Relaxed surfaces of CuCr2Se4 (Fd-3m)

Miller indices refer to the conventional cell with roughly a = 10.3 Å. A slab's termination, or an adsorbate's site, needn't be the most stable one. Unless it was free, the lattice is the bulk crystal's, which may come from another functional.

A (111) slab with Cl added as an adsorbate (1 Cl, 16 Cr, 8 Cu and 32 Se atoms, net moment 41.3 μB), relaxed in r2SCAN with the first 39 atoms held:
57
Lattice="7.3362 0 0 0 12.7066 0 0 0 26.2599" pbc="T T F"
Cr 5.502 3.195 6.184
Cu 1.834 5.413 7.093
Cu 5.502 11.577 7.179
Se 1.834 7.653 7.345
Se 5.502 1.156 7.421
Se 3.748 4.202 7.442
Se 7.256 4.202 7.442
Se 0.146 10.494 7.398
Se 3.522 10.494 7.398
Se 1.834 1.048 7.496
Se 5.502 7.423 7.486
Cr 0.008 8.479 8.848
Cr 3.66 8.479 8.848
Cr 1.834 11.623 8.846
Cr 0.037 2.089 8.917
Cr 3.631 2.089 8.917
Cr 5.502 5.358 8.919
Se 5.502 3.176 10.25
Se 0.109 0.042 10.334
Se 3.559 0.042 10.334
Se 1.834 3.055 10.348
Se 3.76 6.43 10.334
Se 7.244 6.43 10.334
Se 5.502 9.417 10.32
Se 1.834 9.528 10.256
Cu 5.502 11.643 11.15
Cu 1.834 5.298 11.152
Cr 1.834 1.032 11.896
Cr 5.502 7.439 11.864
Cu 5.502 3.173 12.608
Cu 1.834 9.535 12.61
Se 0.092 2.041 13.426
Se 3.576 2.041 13.426
Se 5.502 5.416 13.412
Se 3.777 8.43 13.426
Se 7.227 8.43 13.426
Se 1.834 11.761 13.44
Se 1.834 5.295 13.51
Se 5.502 11.65 13.504
Cr 1.834 3.118 14.849
Cr 3.713 6.377 14.845
Cr 7.299 6.374 14.851
Cr 5.505 9.553 14.919
Cr 3.678 12.703 14.92
Cr 7.326 12.704 14.92
Se 1.835 1.052 16.274
Se 3.566 4.28 16.303
Se 1.841 7.238 16.344
Se 5.505 7.423 16.262
Se 3.791 10.669 16.345
Se 7.217 10.671 16.345
Se 5.501 0.852 16.394
Se 0.133 4.303 16.353
Cu 5.525 3.109 16.639
Cu 1.836 9.535 16.591
Cr 1.914 5.272 17.745
Cl 2.631 5.65 19.752

A (111) slab (16 Cr, 8 Cu and 32 Se atoms, net moment 42.2 μB), relaxed in r2SCAN with the first 39 atoms held:
56
Lattice="7.3362 0 0 0 12.7066 0 0 0 26.2599" pbc="T T F"
Cr 5.502 3.195 6.184
Cu 1.834 5.413 7.093
Cu 5.502 11.577 7.179
Se 1.834 7.653 7.345
Se 5.502 1.156 7.421
Se 3.748 4.202 7.442
Se 7.256 4.202 7.442
Se 0.146 10.494 7.398
Se 3.522 10.494 7.398
Se 1.834 1.048 7.496
Se 5.502 7.423 7.486
Cr 0.008 8.479 8.848
Cr 3.66 8.479 8.848
Cr 1.834 11.623 8.846
Cr 0.037 2.089 8.917
Cr 3.631 2.089 8.917
Cr 5.502 5.358 8.919
Se 5.502 3.176 10.25
Se 0.109 0.042 10.334
Se 3.559 0.042 10.334
Se 1.834 3.055 10.348
Se 3.76 6.43 10.334
Se 7.244 6.43 10.334
Se 5.502 9.417 10.32
Se 1.834 9.528 10.256
Cu 5.502 11.643 11.15
Cu 1.834 5.298 11.152
Cr 1.834 1.032 11.896
Cr 5.502 7.439 11.864
Cu 5.502 3.173 12.608
Cu 1.834 9.535 12.61
Se 0.092 2.041 13.426
Se 3.576 2.041 13.426
Se 5.502 5.416 13.412
Se 3.777 8.43 13.426
Se 7.227 8.43 13.426
Se 1.834 11.761 13.44
Se 1.834 5.295 13.51
Se 5.502 11.65 13.504
Cr 1.835 3.113 14.841
Cr 3.706 6.382 14.845
Cr 7.299 6.382 14.843
Cr 5.502 9.556 14.913
Cr 3.676 12.698 14.913
Cr 7.328 12.699 14.914
Se 1.835 1.049 16.274
Se 0.08 4.272 16.32
Se 3.589 4.266 16.319
Se 1.833 7.314 16.34
Se 5.502 7.424 16.263
Se 5.502 0.82 16.413
Se 3.814 10.683 16.361
Se 7.191 10.684 16.361
Cu 1.834 9.601 16.572
Cu 5.505 3.059 16.666
Cr 1.838 5.277 17.576
